Relaxed structures: monolayer PtS2 on As(0001)

The learned potential PET-MAD placed the sheet on the contact. DFT then relaxed the sheet and the contact's outer planes.

The sheet on a slab of the contact (As72Pt13S26), relaxed in r2SCAN+rVV10:
111
Lattice="-3.5233 12.205 0 -8.8082 -9.1538 0 0 0 30.0205" pbc="T T F"
As -5.872 -6.103 7.749
As -8.515 -3.56 7.749
As -4.991 -2.543 7.749
As -1.468 -1.526 7.749
As -7.634 0 7.749
As -4.111 1.017 7.749
As -0.587 2.034 7.749
As -10.276 2.543 7.749
As -6.753 3.56 7.749
As -3.23 4.577 7.749
As -5.872 7.12 7.749
As -2.349 8.137 7.749
As -7.34 -7.628 9.078
As -6.459 -4.068 9.078
As -2.936 -3.051 9.078
As -9.102 -1.526 9.078
As -5.579 -0.508 9.078
As -2.055 0.509 9.078
As -8.221 2.034 9.078
As -4.698 3.051 9.078
As -1.174 4.068 9.078
As -7.34 5.594 9.078
As -3.817 6.611 9.078
As -2.936 10.171 9.078
As -7.927 -5.594 11.721
As -4.404 -4.577 11.721
As -7.047 -2.034 11.721
As -3.523 -1.017 11.721
As 0 0 11.721
As -9.689 0.509 11.721
As -6.166 1.526 11.721
As -2.643 2.543 11.721
As -8.808 4.068 11.721
As -5.285 5.085 11.721
As -1.762 6.102 11.721
As -4.404 8.645 11.721
As -5.872 -6.103 13.033
As -8.515 -3.56 13.033
As -4.991 -2.543 13.033
As -1.468 -1.526 13.033
As -7.634 0 13.033
As -4.111 1.017 13.033
As -0.587 2.034 13.033
As -10.276 2.543 13.033
As -6.753 3.56 13.033
As -3.23 4.577 13.033
As -5.872 7.12 13.033
As -2.349 8.137 13.033
As -6.449 -4.043 15.515
As -1.188 4.058 15.496
As -10.838 4.564 15.536
As -2.928 -3.039 15.567
As -9.12 -1.511 15.556
As -5.576 -0.491 15.609
As -2.046 0.487 15.554
As -8.213 2.032 15.641
As -4.713 3.038 15.614
As -7.33 5.603 15.586
As -3.843 6.609 15.561
As -2.933 10.157 15.575
As -7.926 -5.582 16.807
As -1.777 6.08 16.847
As -4.411 -4.548 16.881
As -7.07 -2.04 16.877
As -3.505 -1.022 16.915
As -9.712 0.496 16.93
As -2.611 2.525 16.868
As -12.312 3.051 16.878
As -8.806 4.099 16.919
As -5.282 5.092 16.925
As -4.41 8.641 16.909
As -6.161 1.518 16.973
S -8.104 0.353 20.15
S -6.345 3.422 20.142
S -8.118 -5.741 20.226
S -9.851 -2.687 20.204
S -6.338 -2.716 20.194
S -2.825 -2.699 20.173
S -4.581 0.359 20.155
S -1.08 0.375 20.191
S -9.896 3.415 20.172
S -2.813 3.436 20.194
S -8.115 6.453 20.183
S -4.569 6.477 20.174
S -2.828 9.523 20.171
Pt -4.58 -3.718 21.434
Pt -6.344 -0.658 21.406
Pt -2.833 -0.658 21.422
Pt -9.865 -0.646 21.42
Pt -11.642 2.399 21.427
Pt -8.109 2.397 21.389
Pt -4.588 2.399 21.401
Pt -9.872 5.44 21.441
Pt -6.341 5.445 21.409
Pt -2.818 5.458 21.441
Pt -4.582 8.502 21.425
Pt -8.103 -3.707 21.46
Pt -1.071 2.399 21.455
S -6.352 1.381 22.638
S -8.116 -7.783 22.694
S -9.874 -4.715 22.707
S -6.333 -4.736 22.699
S -8.1 -1.653 22.677
S -4.59 -1.677 22.671
S -9.865 1.392 22.657
S -2.85 1.375 22.675
S -8.095 4.415 22.657
S -4.587 4.428 22.664
S -6.334 7.47 22.676
S -2.816 7.503 22.682
S -4.597 10.534 22.679

The sheet on a slab of the contact (As96Pt13S26), relaxed in r2SCAN+rVV10:
135
Lattice="-3.5233 12.205 0 -8.8082 -9.1538 0 0 0 34.4522" pbc="T T F"
As -7.34 -7.628 7.998
As -6.459 -4.068 7.998
As -2.936 -3.051 7.998
As -9.102 -1.526 7.998
As -5.579 -0.508 7.998
As -2.055 0.509 7.998
As -8.221 2.034 7.998
As -4.698 3.051 7.998
As -1.174 4.068 7.998
As -7.34 5.594 7.998
As -3.817 6.611 7.998
As -2.936 10.171 7.998
As -7.927 -5.594 9.329
As -4.404 -4.577 9.329
As -7.047 -2.034 9.329
As -3.523 -1.017 9.329
As 0 0 9.329
As -9.689 0.509 9.329
As -6.166 1.526 9.329
As -2.643 2.543 9.329
As -8.808 4.068 9.329
As -5.285 5.085 9.329
As -1.762 6.102 9.329
As -4.404 8.645 9.329
As -5.872 -6.103 12.004
As -8.515 -3.56 12.004
As -4.991 -2.543 12.004
As -1.468 -1.526 12.004
As -7.634 0 12.004
As -4.111 1.017 12.004
As -0.587 2.034 12.004
As -10.276 2.543 12.004
As -6.753 3.56 12.004
As -3.23 4.577 12.004
As -5.872 7.12 12.004
As -2.349 8.137 12.004
As -7.34 -7.628 13.32
As -6.459 -4.068 13.32
As -2.936 -3.051 13.32
As -9.102 -1.526 13.32
As -5.579 -0.508 13.32
As -2.055 0.509 13.32
As -8.221 2.034 13.32
As -4.698 3.051 13.32
As -1.174 4.068 13.32
As -7.34 5.594 13.32
As -3.817 6.611 13.32
As -2.936 10.171 13.32
As -7.927 -5.594 15.946
As -4.404 -4.577 15.946
As -7.047 -2.034 15.946
As -3.523 -1.017 15.946
As 0 0 15.946
As -9.689 0.509 15.946
As -6.166 1.526 15.946
As -2.643 2.543 15.946
As -8.808 4.068 15.946
As -5.285 5.085 15.946
As -1.762 6.102 15.946
As -4.404 8.645 15.946
As -5.872 -6.103 17.258
As -8.515 -3.56 17.258
As -4.991 -2.543 17.258
As -1.468 -1.526 17.258
As -7.634 0 17.258
As -4.111 1.017 17.258
As -0.587 2.034 17.258
As -10.276 2.543 17.258
As -6.753 3.56 17.258
As -3.23 4.577 17.258
As -5.872 7.12 17.258
As -2.349 8.137 17.258
As -7.355 -7.622 19.843
As -9.969 -5.107 19.831
As -9.084 -1.538 19.759
As -5.56 -0.493 19.821
As -2.072 0.51 19.835
As -8.221 2.063 19.785
As -4.687 3.066 19.84
As -3.821 6.587 19.829
As -2.964 10.164 19.777
As -6.439 -4.078 19.89
As -2.952 -3.06 19.891
As -7.342 5.607 19.911
As -10.541 -3.054 21.12
As -7.047 -1.999 21.139
As -9.695 0.503 21.063
As -6.177 1.544 21.136
As -3.542 12.183 21.143
As -7.938 -5.6 21.196
As -3.527 -0.997 21.191
As -2.638 2.541 21.179
As -8.838 4.051 21.175
As -5.265 5.073 21.204
As -4.381 8.627 21.153
As -4.402 -4.572 21.256
S -9.564 -5.601 24.448
S -6.033 -5.613 24.418
S -4.265 -2.553 24.426
S -2.492 0.497 24.448
S -4.265 3.534 24.445
S -6.018 6.6 24.42
S -7.812 -2.558 24.466
S -9.544 0.49 24.499
S -6.027 0.473 24.467
S -11.295 3.547 24.46
S -7.774 3.521 24.45
S -2.512 6.611 24.472
S -4.245 9.669 24.462
Pt -7.786 -6.618 25.687
Pt -9.56 -3.574 25.713
Pt -6.026 -3.578 25.674
Pt -7.786 -0.532 25.729
Pt -4.256 -0.53 25.694
Pt -0.732 -0.514 25.708
Pt -9.541 2.531 25.718
Pt -6.021 2.517 25.703
Pt -2.504 2.528 25.7
Pt -7.785 5.578 25.664
Pt -4.273 5.578 25.69
Pt -6.024 8.633 25.674
Pt -2.505 8.635 25.729
S -7.784 -4.589 26.938
S -6.009 -1.561 26.947
S -2.494 -1.545 26.941
S -9.54 4.583 26.935
S -6.036 4.561 26.932
S -7.785 7.61 26.91
S -4.284 7.61 26.945
S -9.556 -1.548 26.977
S -11.307 1.526 26.972
S -7.776 1.508 26.97
S -4.256 1.498 26.954
S -0.735 1.527 26.953
S -2.522 4.558 26.955
